Relaxed structures from a DFT study of an interstitial N2 molecule in amorphous In-Ga-Zn oxide (In:Ga:Zn = 4:1:1)

They can include metastable forms and reference structures, such as a clean host or a free molecule. Learned potentials proposed many of the starting structures, and made any amorphous part.

A periodic cell (Ga12In48N2O102Zn12), relaxed in r2SCAN:
176
Lattice="13.1759 0 0 0 13.1759 0 0 0 13.1759" pbc="T T T"
In 7.98 10.315 0.033
O 1.545 6.571 0.084
In 10.714 12.506 0.143
O 4.101 11.301 0.311
O 2.64 1.441 0.426
O 0.991 9.218 0.353
O 6.26 8.827 0.533
In 7.552 7.14 0.592
O 11.89 10.865 0.625
O 9.103 5.754 0.652
O 1.366 12.283 0.745
O 5.133 0.74 0.765
O 11.835 1.11 0.781
O 12.042 4.786 0.943
O 8.941 8.784 1.027
O 12.155 7.351 1.08
In 10.948 9.026 1.115
O 6.604 11.466 1.136
O 7.961 1.242 1.198
Ga 0.441 10.796 1.24
O 0.906 3.006 1.294
O 9.254 11.823 1.403
O 4.322 3.425 1.503
In 3.339 12.886 1.536
O 3.804 6.447 1.611
O 3.223 9.345 1.841
In 2.068 7.674 1.851
In 5.199 10.041 1.922
In 5.972 2.162 2.044
Ga 2.612 2.695 1.993
In 12.192 2.996 2.199
Zn 7.421 12.747 2.254
Ga 12.309 6.041 2.449
Zn 9.032 2.071 2.571
In 8.846 5.12 2.625
O 7.144 6.427 2.645
O 10.231 3.503 2.818
O 7.455 3.399 2.854
In 4.356 5.103 3.015
O 0.74 10.309 2.977
N 0.841 0.205 3.103
O 0.738 6.827 3.098
O 3.244 1.3 3.162
O 10.94 9.627 3.195
O 4.051 11.642 3.175
O 10.614 6.348 3.328
O 2.512 3.98 3.426
In 9.771 11.357 3.357
O 6.293 0.699 3.613
Zn 2.614 10.363 3.599
O 12.674 4.597 3.732
O 9.426 0.587 3.754
O 5.703 8.954 3.757
O 12.307 1.812 3.879
Ga 6.992 7.586 4.035
O 7.824 11.519 3.975
N 0.944 12.704 3.959
O 11.41 12.048 4.438
In 1.46 5.552 4.543
In 10.267 8.053 4.478
O 8.346 8.767 4.455
Ga 11.067 0.676 4.614
O 5.131 3.998 4.591
Zn 10.795 4.563 4.576
In 12.618 10.324 4.574
O 3.667 6.282 4.767
In 4.559 12.967 4.783
In 7.119 3.504 4.925
O 8.821 4.86 4.87
O 2.503 8.989 4.902
In 2.798 2.487 4.955
Zn 4.235 8.182 5.033
In 7.812 0.181 5.186
O 12.186 8.362 5.292
In 6.857 10.208 5.318
In 12.917 2.745 5.694
O 6.663 6.868 5.739
O 1.24 1.29 5.871
O 1.51 3.928 5.921
O 4.324 1.564 5.958
O 6.184 12.203 6.033
O 7.831 2.008 6.11
O 3.183 11.901 6.05
O 11.132 1.68 6.164
O 11.772 4.517 6.33
In 4.812 5.239 6.382
O 1.062 6.553 6.394
O 5.165 9.411 6.367
O 0.334 10.692 6.447
O 9.967 7.185 6.504
In 1.456 8.706 6.62
O 9.218 12.687 6.597
In 8.329 5.742 6.747
In 12.17 6.892 6.763
O 6.689 4.373 6.918
In 1.584 12.818 7.035
O 10.349 10.027 7.208
O 7.828 9.651 7.261
Zn 3.926 10.616 7.332
Zn 1.726 4.918 7.582
In 6.234 8.083 7.63
Ga 4.085 2.003 7.749
O 4.582 6.822 7.666
Ga 9.331 8.525 7.681
O 3.773 3.858 7.789
Zn 12.144 10.135 7.784
Ga 9.031 11.293 7.77
In 10.45 0.82 7.876
Zn 6.045 12.714 7.906
In 7.509 2.764 8.039
O 9.269 4.297 8.031
Ga 11.115 4.374 8.053
O 13.133 8.419 8.166
O 2.738 9.189 8.277
O 5.808 1.448 8.398
O 7.984 7.074 8.439
O 12.49 0.832 8.532
O 2.794 0.947 8.485
O 11.794 5.997 8.589
O 4.635 11.694 8.839
O 1.225 11.858 8.839
O 7.589 11.85 8.963
O 10.305 12.126 9.03
O 1.24 3.751 9.148
O 2.073 6.182 9.143
O 8.961 1.567 9.163
O 11.343 3.208 9.438
In 3.677 7.547 9.42
O 9.868 8.465 9.484
O 5.549 8.753 9.554
In 1.238 9.867 9.67
Zn 6.087 10.689 9.685
In 0.142 6.7 9.757
In 0.08 2.289 9.874
O 12.329 10.493 9.891
O 7.323 3.621 10.017
In 3.083 4.294 9.968
In 12.515 12.543 9.986
In 2.916 12.692 10.043
In 9.404 3.629 10.238
Ga 8.783 7.113 10.189
Zn 5.821 1.459 10.335
In 8.905 12.881 10.427
O 4.423 5.826 10.553
O 4.658 3.049 10.687
O 9.638 5.65 10.899
O 0.858 8.246 10.93
In 10.669 9.749 10.866
O 0.888 0.49 10.993
O 2.465 10.881 11.009
O 4.426 0.386 11.264
In 6.095 4.624 11.296
O 10.958 0.231 11.42
O 7.28 0.566 11.529
O 7.903 7.906 11.581
In 5.866 8.431 11.645
O 6.46 10.643 11.591
O 12.684 5.97 11.671
O 3.766 8.179 11.792
O 9.439 11.152 11.827
O 12.941 2.801 11.928
O 9.409 2.731 12.15
O 2.693 4.244 12.172
O 11.304 8.32 12.193
Zn 11.177 2.076 12.305
In 5.652 12.373 12.535
In 4.225 2.338 12.616
O 5.939 6.207 12.644
Ga 0.106 7.733 12.588
Ga 7.819 1.977 12.686
In 10.806 6.048 12.689
In 3.681 6.166 12.689
In 2.852 9.853 12.721
O 6.362 3.079 12.828
In 0.676 4.543 12.881
In 0.672 1.034 13.059

A periodic cell (Ga12In48N2O102Zn12), relaxed in HSE06:
176
Lattice="13.1759 0 0 0 13.1759 0 0 0 13.1759" pbc="T T T"
In 7.973 10.315 0.016
O 1.554 6.594 0.081
In 10.73 12.495 0.155
O 1.019 9.244 0.34
O 4.092 11.287 0.317
O 2.638 1.442 0.42
O 6.266 8.818 0.523
O 9.134 5.782 0.638
In 7.564 7.14 0.569
O 11.901 10.864 0.639
O 5.128 0.727 0.772
O 11.844 1.098 0.779
O 1.367 12.298 0.762
O 12.069 4.819 0.944
O 8.954 8.796 0.974
O 12.176 7.388 1.082
In 10.949 9.035 1.107
O 6.606 11.451 1.128
O 7.951 1.249 1.197
Ga 0.456 10.799 1.245
O 0.91 3.013 1.302
O 9.266 11.831 1.407
O 4.329 3.387 1.534
In 3.332 12.877 1.538
O 3.799 6.394 1.613
In 2.099 7.65 1.844
O 3.241 9.317 1.861
In 5.203 10.024 1.914
In 5.996 2.157 2.041
Ga 2.611 2.675 1.997
In 12.216 3.034 2.222
Zn 7.421 12.739 2.249
Ga 12.325 6.074 2.443
Zn 9.038 2.082 2.568
In 8.876 5.135 2.603
O 7.223 6.469 2.631
O 7.473 3.407 2.845
O 10.242 3.522 2.78
In 4.322 5.071 3.037
O 0.745 10.327 2.986
N 0.752 0.226 3.08
O 0.777 6.815 3.093
O 3.176 1.264 3.162
O 10.933 9.627 3.186
O 4.054 11.642 3.168
O 10.627 6.371 3.321
In 9.76 11.341 3.35
O 2.508 3.941 3.456
O 6.285 0.696 3.603
Zn 2.623 10.342 3.601
O 12.674 4.634 3.72
O 9.411 0.606 3.763
O 5.726 8.957 3.753
O 12.264 1.865 3.914
N 0.886 12.733 3.927
Ga 7.027 7.604 4.027
O 7.833 11.525 3.984
O 11.386 12.043 4.424
In 10.274 8.058 4.474
O 8.37 8.792 4.458
Ga 11.053 0.671 4.61
O 5.197 4.049 4.583
Zn 10.812 4.576 4.568
In 1.441 5.525 4.553
In 12.612 10.335 4.563
O 3.653 6.254 4.779
In 4.567 12.962 4.77
In 7.159 3.531 4.914
O 8.842 4.874 4.864
O 2.542 8.999 4.941
In 2.703 2.42 4.952
Zn 4.255 8.156 5.036
In 7.807 0.191 5.184
O 12.176 8.382 5.291
In 6.87 10.212 5.321
O 6.703 6.89 5.73
In 12.875 2.706 5.764
O 1.187 1.245 5.896
O 4.272 1.563 5.927
O 1.463 3.892 5.924
O 3.202 11.893 6.039
O 6.182 12.21 6.019
O 7.798 2.016 6.102
O 11.125 1.612 6.191
O 11.753 4.476 6.343
In 4.82 5.214 6.378
O 1.045 6.548 6.384
O 5.199 9.401 6.365
O 0.341 10.686 6.426
O 9.982 7.196 6.507
In 1.456 8.702 6.615
O 9.177 12.683 6.614
In 8.341 5.753 6.738
In 12.177 6.925 6.767
O 6.709 4.388 6.912
In 1.627 12.789 7.032
O 10.348 10.035 7.237
O 7.837 9.655 7.26
Zn 3.942 10.594 7.315
Zn 1.721 4.877 7.589
O 4.609 6.811 7.641
In 6.251 8.075 7.623
Ga 4.088 2.002 7.724
Ga 9.338 8.53 7.687
O 3.771 3.853 7.776
Zn 12.153 10.153 7.773
Ga 9.014 11.288 7.781
In 10.414 0.796 7.894
Zn 6.049 12.712 7.904
In 7.509 2.779 8.034
O 9.263 4.322 8.037
Ga 11.102 4.404 8.068
O 13.141 8.434 8.157
O 2.731 9.169 8.277
O 5.807 1.459 8.387
O 7.999 7.086 8.428
O 2.831 0.91 8.46
O 12.421 0.871 8.608
O 11.837 6.01 8.572
O 4.638 11.679 8.825
O 1.219 11.87 8.834
O 7.577 11.845 8.976
O 10.276 12.126 9.041
O 2.066 6.165 9.142
O 8.947 1.58 9.161
O 1.271 3.698 9.16
In 3.688 7.514 9.378
O 11.332 3.277 9.48
O 9.858 8.477 9.497
O 5.542 8.729 9.547
In 1.243 9.88 9.663
Zn 6.078 10.675 9.686
In 0.154 6.719 9.76
In 0.036 2.319 9.912
O 12.332 10.52 9.898
O 7.314 3.649 10.01
In 3.074 4.287 9.992
In 12.517 12.56 10.008
In 2.931 12.683 10.026
In 9.387 3.644 10.247
Ga 8.783 7.114 10.184
Zn 5.805 1.454 10.328
In 8.896 12.872 10.437
O 4.414 5.819 10.545
O 4.636 3.041 10.715
O 9.652 5.664 10.894
O 0.849 8.268 10.919
In 10.684 9.751 10.862
O 0.865 0.503 11.008
O 2.471 10.885 10.994
O 4.429 0.364 11.261
In 6.075 4.611 11.299
O 10.936 0.211 11.442
O 7.279 0.556 11.527
O 7.871 7.877 11.564
In 5.858 8.425 11.64
O 6.441 10.637 11.595
O 12.701 5.988 11.67
O 3.776 8.176 11.812
O 9.436 11.13 11.821
O 12.929 2.813 11.954
O 9.395 2.723 12.139
O 2.681 4.276 12.179
O 11.321 8.331 12.188
Zn 11.162 2.064 12.326
In 5.638 12.36 12.543
In 4.237 2.31 12.633
O 5.935 6.185 12.642
Ga 0.121 7.755 12.59
Ga 7.813 1.965 12.679
In 10.827 6.068 12.674
In 3.688 6.168 12.689
In 2.86 9.852 12.699
O 6.352 3.06 12.817
In 0.678 4.558 12.888
In 0.669 1.04 13.064
